Relaxed surfaces of LiPtAl2 (Fm-3m)

Miller indices refer to the conventional cell with roughly a = 6.0 Å. A slab's termination, or an adsorbate's site, needn't be the most stable one. Unless it was free, the lattice is the bulk crystal's, which may come from another functional.

A (111) slab (16 Al, 8 Li and 8 Pt atoms), relaxed in r2SCAN:
32
Lattice="4.276 0 0 0 7.4063 0 0 0 28.1854" pbc="T T F"
Li 0 2.488 7.011
Al 2.138 1.165 8.143
Al 0 5.023 8.111
Pt 2.138 3.687 8.833
Pt 0 0.036 8.955
Al 2.138 6.162 9.593
Al 0 2.493 9.717
Li 2.138 1.206 10.676
Li 0 4.986 10.67
Al 2.138 3.71 11.426
Al 0 0.009 11.505
Pt 0 2.49 12.356
Pt 2.138 6.164 12.355
Al 2.138 1.237 13.226
Al 0 4.948 13.221
Li 0 0.003 14.129
Li 2.138 3.7 14.057
Al 0 2.466 14.96
Al 2.138 6.161 14.964
Pt 2.138 1.213 15.829
Pt 0 4.946 15.83
Al 2.138 3.694 16.68
Al 0 7.399 16.759
Li 0 2.498 17.51
Li 2.138 6.123 17.515
Al 2.138 1.21 18.468
Al 0 4.947 18.593
Pt 2.138 3.667 19.231
Pt 0 0.016 19.352
Al 0 2.538 20.043
Al 2.138 6.086 20.075
Li 2.138 1.215 21.174

A (111) slab (8 Al, 4 Li and 4 Pt atoms), relaxed in r2SCAN with the first 6 atoms held:
16
Lattice="4.276 0 0 -2.138 3.7031 0 0 0 27.3126" pbc="T T F"
Al 0 0 11.474
Pt 0 2.469 12.347
Al 2.138 1.234 13.22
Li 0 0 14.093
Al 0 2.469 14.966
Pt 2.138 1.234 15.838
Li 0 2.469 7.037
Al 2.138 1.234 8.202
Pt 0 0 8.837
Al 0 2.469 9.723
Li 2.138 1.234 10.713
Al 0 0 16.669
Li 0 2.469 17.498
Al 2.138 1.234 18.634
Pt 0 0 19.209
Al 0 2.469 20.008

A (110) slab (14 Al, 7 Li and 7 Pt atoms), relaxed in r2SCAN:
28
Lattice="4.276 0 0 0 6.0472 0 0 0 27.048" pbc="T T F"
Li 0 3.024 5.985
Al 2.138 1.505 7.129
Al 2.138 4.542 7.129
Pt 0 0 7.237
Al 0 1.583 9.157
Al 0 4.464 9.157
Li 2.138 0 9.288
Pt 2.138 3.024 9.356
Pt 0 0 11.376
Al 2.138 1.494 11.401
Li 0 3.024 11.354
Al 2.138 4.553 11.401
Li 2.138 0 13.524
Al 0 1.51 13.524
Pt 2.138 3.024 13.524
Al 0 4.537 13.524
Al 2.138 1.494 15.647
Al 2.138 4.553 15.647
Pt 0 0 15.672
Li 0 3.024 15.694
Pt 2.138 3.024 17.692
Li 2.138 0 17.76
Al 0 1.583 17.891
Al 0 4.464 17.891
Pt 0 0 19.811
Al 2.138 1.505 19.919
Al 2.138 4.542 19.919
Li 0 3.024 21.063

A (331) slab (32 Al, 16 Li and 16 Pt atoms), relaxed in r2SCAN:
64
Lattice="8.552 0 0 2.138 9.3194 0 0 0 25.3186" pbc="T T F"
Li 4.273 3.002 7.022
Li 6.411 6.045 7.391
Li 2.141 6.112 7.446
Al 2.094 1.347 7.597
Al 6.457 1.343 7.594
Pt 4.278 0.016 7.96
Pt 2.136 9.242 8.016
Al 4.297 7.84 8.195
Al 8.531 7.814 8.197
Al 8.548 4.939 8.837
Al 4.279 4.996 8.895
Pt 2.164 3.477 9.156
Pt 6.385 3.469 9.165
Al 8.552 2.071 9.35
Al 4.274 1.992 9.514
Li 2.096 0.477 9.978
Li 6.453 0.479 9.972
Al 2.134 8.224 10.239
Al 6.416 8.26 10.193
Pt 4.283 6.883 10.707
Pt 8.542 6.872 10.713
Al 2.134 5.421 10.838
Al 6.416 5.42 10.834
Li 8.55 3.909 11.247
Li 4.277 3.925 11.281
Al 2.133 2.48 11.582
Al 6.417 2.475 11.598
Pt 8.553 1.022 11.935
Pt 4.274 1.018 11.956
Al 4.273 8.893 12.309
Al 8.556 8.902 12.309
Li 6.415 7.373 12.64
Li 2.137 7.342 12.678
Al 4.279 5.822 13.01
Al 8.548 5.813 13.01
Pt 2.14 4.377 13.363
Pt 6.413 4.373 13.384
Al 4.281 2.916 13.737
Al 8.549 2.921 13.721
Li 2.137 1.471 14.038
Li 6.416 1.486 14.072
Al 2.136 9.295 14.484
Al 6.418 9.294 14.48
Pt 4.269 7.832 14.612
Pt 8.562 7.843 14.605
Al 2.136 6.455 15.126
Al 6.418 6.491 15.08
Li 4.318 4.918 15.34
Li 8.513 4.916 15.347
Al 2.14 3.403 15.804
Al 6.414 3.324 15.969
Pt 4.25 1.919 16.163
Pt 8.581 1.927 16.153
Al 2.135 0.399 16.423
Al 6.418 0.457 16.482
Al 4.255 6.874 17.124
Al 8.573 6.901 17.121
Pt 6.416 5.473 17.302
Pt 2.136 5.379 17.358
Al 4.32 4.049 17.721
Al 8.509 4.052 17.724
Li 6.411 8.602 17.872
Li 2.141 8.67 17.928
Li 2.141 2.394 18.297

A (221) slab (22 Al, 11 Li and 11 Pt atoms), relaxed in r2SCAN:
44
Lattice="4.276 0 0 0 12.828 0 0 0 25.3065" pbc="T T F"
Al 2.138 1.37 7.307
Li 2.138 6.459 7.481
Li 0 9.6 7.582
Pt 0 12.798 7.818
Al 2.138 11.411 8.132
Al 0 4.869 8.244
Pt 2.138 3.556 8.721
Al 0 2.164 9.036
Al 2.138 8.632 9.14
Pt 0 7.17 9.509
Li 2.138 0.704 9.748
Al 2.138 5.742 10.095
Al 0 12.036 10.146
Li 0 4.219 10.726
Pt 2.138 10.716 10.732
Al 0 9.284 11.01
Al 2.138 2.84 11.167
Li 2.138 7.862 11.632
Pt 0 1.443 11.697
Al 0 6.428 12.055
Al 2.138 0.037 12.161
Pt 2.138 4.989 12.653
Li 0 11.403 12.653
Al 2.138 9.94 13.146
Al 0 3.549 13.252
Pt 0 8.535 13.609
Li 2.138 2.115 13.674
Al 2.138 7.138 14.139
Al 0 0.693 14.297
Li 0 5.758 14.58
Pt 2.138 12.09 14.575
Al 2.138 4.236 15.212
Al 0 10.769 15.16
Li 2.138 9.273 15.559
Pt 0 2.807 15.797
Al 2.138 1.345 16.166
Al 0 7.813 16.271
Pt 2.138 6.421 16.586
Al 0 5.108 17.062
Al 2.138 11.394 17.174
Pt 0 10.007 17.488
Li 0 0.377 17.725
Li 2.138 3.518 17.825
Al 2.138 8.607 18
